Relaxed surfaces of La2GaAl3 (Fmmm)

Miller indices refer to the conventional cell with roughly a = 8.8 Å, b = 9.0 Å, c = 15.3 Å. A slab's termination, or an adsorbate's site, needn't be the most stable one. Unless it was free, the lattice is the bulk crystal's, which may come from another functional.

A (111) slab (12 Al, 4 Ga and 8 La atoms), relaxed in RPBE:
24
Lattice="6.3283 0 0 -3.1456 8.3451 0 0 0 25.4214" pbc="T T F"
Ga -0.359 2.243 8.088
Al -1.869 6.436 8.054
La 3.126 3.539 8.318
La 1.54 7.734 8.324
Al -0.081 4.707 8.815
Al 1.457 0.565 8.851
Al 3.23 1.227 10.672
Al 1.671 5.372 10.662
La 0.043 2.399 11.338
La -1.53 6.559 11.333
Ga 3.137 3.559 11.744
Al 1.6 7.744 11.737
Al 4.691 4.147 13.685
Ga 3.154 8.333 13.677
La 3.066 1.147 14.083
La 1.493 5.332 14.088
Al -0.122 2.319 14.749
Al -1.708 6.52 14.759
Al 1.652 2.982 16.571
Al 0.044 7.184 16.606
La 6.311 0.007 17.103
La 4.751 4.158 17.098
Ga 3.468 1.304 17.334
Al 1.832 5.456 17.368

A (111) slab with N added as an adsorbate (12 Al, 4 Ga, 8 La and 1 N atoms), relaxed in RPBE with the first 16 atoms held:
25
Lattice="6.3283 0 0 -3.1456 8.3451 0 0 0 25.4214" pbc="T T F"
Ga -0.359 2.243 6.838
Al -1.869 6.436 6.804
La 3.126 3.539 7.068
La 1.54 7.734 7.074
Al 1.457 0.565 7.601
Al -0.081 4.707 7.565
Al 3.23 1.227 9.422
Al 1.671 5.372 9.412
La 0.043 2.399 10.088
La -1.53 6.559 10.083
Ga 3.137 3.559 10.494
Al 1.6 7.744 10.487
Al 4.691 4.147 12.435
Ga 3.154 8.333 12.427
La 3.066 1.147 12.833
La 1.493 5.332 12.838
Al -1.57 6.563 13.369
Al -0.086 2.338 13.48
Al 0.116 7.27 15.239
Al 1.658 2.918 15.335
La 4.639 4.37 16.023
La 3.243 8.128 16.028
Ga 3.553 1.34 16.112
Al 1.599 5.366 16.266
N 3.265 5.995 16.749

A (111) slab with N added as an adsorbate (12 Al, 4 Ga, 8 La and 1 N atoms), relaxed in RPBE with the first 16 atoms held:
25
Lattice="6.3283 0 0 -3.1456 8.3451 0 0 0 25.4214" pbc="T T F"
Ga -0.359 2.243 6.838
Al -1.869 6.436 6.804
La 3.126 3.539 7.068
La 1.54 7.734 7.074
Al 1.457 0.565 7.601
Al -0.081 4.707 7.565
Al 3.23 1.227 9.422
Al 1.671 5.372 9.412
La 0.043 2.399 10.088
La -1.53 6.559 10.083
Ga 3.137 3.559 10.494
Al 1.6 7.744 10.487
Al 4.691 4.147 12.435
Ga 3.154 8.333 12.427
La 3.066 1.147 12.833
La 1.493 5.332 12.838
Al -1.63 6.554 13.362
Al -0.139 2.27 13.548
Al -0.026 7.494 15.234
Al 1.628 2.498 15.517
Ga 4.032 1.618 15.85
La -0.895 4.437 15.837
N 1.074 6.098 15.755
La 2.999 7.855 15.817
Al 2.306 4.849 16.359
